Relaxed surfaces of BaAg2 (P6/mmm)

Miller indices refer to the conventional cell with roughly a = 4.9 Å, c = 4.0 Å. A slab's termination, or an adsorbate's site, needn't be the most stable one. Unless it was free, the lattice is the bulk crystal's, which may come from another functional.

A (10-11) slab (10 Ag and 5 Ba atoms), relaxed in r2SCAN:
15
Lattice="4.8594 0 0 2.4297 6.0621 0 0 0 28.9259" pbc="T T F"
Ag 2.43 0.639 8.115
Ba 4.859 3.126 8.448
Ag 2.43 5.672 8.913
Ag 2.43 3.684 10.883
Ba 2.43 0.188 11.451
Ag 4.859 2.736 11.915
Ag 4.859 0.82 13.965
Ba 2.43 3.36 14.463
Ag 4.859 5.9 14.96
Ag 4.859 3.984 17.011
Ba 4.859 0.469 17.475
Ag 2.43 3.036 18.043
Ag 2.43 1.047 20.013
Ba 4.859 3.594 20.478
Ag 4.859 0.019 20.81

A (11-22) slab (40 Ag and 20 Ba atoms), relaxed in r2SCAN:
60
Lattice="6.5308 0 0 0 16.8334 0 0 0 32.0329" pbc="T T F"
Ba 3.691 0 7.99
Ag 0.46 1.372 8.113
Ag 0.46 15.461 8.113
Ag 5.072 2.796 9.506
Ag 5.072 14.037 9.506
Ba 1.78 4.207 9.555
Ba 1.78 12.626 9.555
Ag 5.062 5.539 9.749
Ag 5.062 11.295 9.749
Ag 3.222 1.411 11.085
Ag 3.222 15.422 11.085
Ba 6.519 0 11.169
Ag 3.207 7.033 11.155
Ba 6.453 8.417 11.161
Ag 3.207 9.8 11.155
Ag 1.434 2.808 12.748
Ag 1.396 5.612 12.728
Ag 1.396 11.222 12.728
Ag 1.434 14.025 12.748
Ba 4.689 4.201 12.782
Ba 4.689 12.632 12.782
Ba 2.917 0 14.375
Ag 6.195 1.402 14.424
Ag 6.148 7.016 14.369
Ba 2.879 8.417 14.384
Ag 6.148 9.817 14.369
Ag 6.195 15.432 14.424
Ag 4.373 2.801 16.016
Ba 1.107 4.218 16.016
Ag 4.373 5.609 16.016
Ag 4.373 11.224 16.016
Ba 1.107 12.615 16.016
Ag 4.373 14.032 16.016
Ag 2.551 1.402 17.609
Ba 5.867 8.417 17.649
Ag 2.551 15.432 17.609
Ba 5.829 0 17.658
Ag 2.598 7.016 17.664
Ag 2.598 9.817 17.664
Ag 0.781 2.808 19.285
Ba 4.057 4.201 19.251
Ag 0.819 5.612 19.305
Ag 0.819 11.222 19.305
Ba 4.057 12.632 19.251
Ag 0.781 14.025 19.285
Ba 2.227 0 20.864
Ag 5.523 1.411 20.947
Ag 5.538 7.033 20.878
Ba 2.292 8.417 20.872
Ag 5.538 9.8 20.878
Ag 5.523 15.422 20.947
Ag 3.683 5.539 22.284
Ag 3.683 11.295 22.284
Ag 3.673 2.796 22.527
Ba 0.434 4.207 22.478
Ba 0.434 12.626 22.478
Ag 3.673 14.037 22.527
Ag 1.755 1.372 23.919
Ag 1.755 15.461 23.919
Ba 5.055 0 24.043

A (0001) slab (8 Ag and 4 Ba atoms), relaxed in r2SCAN with the first 6 atoms held:
12
Lattice="4.8594 0 0 -2.4297 4.2083 0 0 0 31.0716" pbc="T T F"
Ba 0 0 12.263
Ag 2.43 1.403 14.445
Ag 0 2.806 14.445
Ba 0 0 16.627
Ag 2.43 1.403 18.808
Ag 0 2.806 18.808
Ba 0 0 8.032
Ag 2.43 1.403 9.996
Ag 0 2.806 9.996
Ba 0 0 21.062
Ag 2.43 1.403 23.12
Ag 0 2.806 23.12

A (10-12) slab (16 Ag and 8 Ba atoms), relaxed in r2SCAN with the first 10 atoms held:
24
Lattice="4.8594 0 0 0 9.4804 0 0 0 30.6492" pbc="T T F"
Ag 0 0.522 12.419
Ba 0 4.016 13.065
Ag 0 7.511 13.711
Ag 2.43 6.266 14.356
Ba 2.43 0.28 15.002
Ag 2.43 3.775 15.647
Ag 0 2.53 16.293
Ba 0 6.025 16.939
Ag 0 0.039 17.584
Ag 2.43 8.274 18.23
Ag 2.43 9.213 8.167
Ag 0 8.009 8.65
Ba 0 1.969 9.224
Ag 0 5.52 9.89
Ag 2.43 4.261 10.485
Ba 2.43 7.729 11.113
Ag 2.43 1.764 11.761
Ba 2.43 2.307 18.857
Ag 2.43 5.818 19.607
Ag 0 4.601 20.282
Ba 0 8.097 20.755
Ag 0 2.062 21.477
Ag 2.43 0.821 21.914
Ba 2.43 4.16 22.613
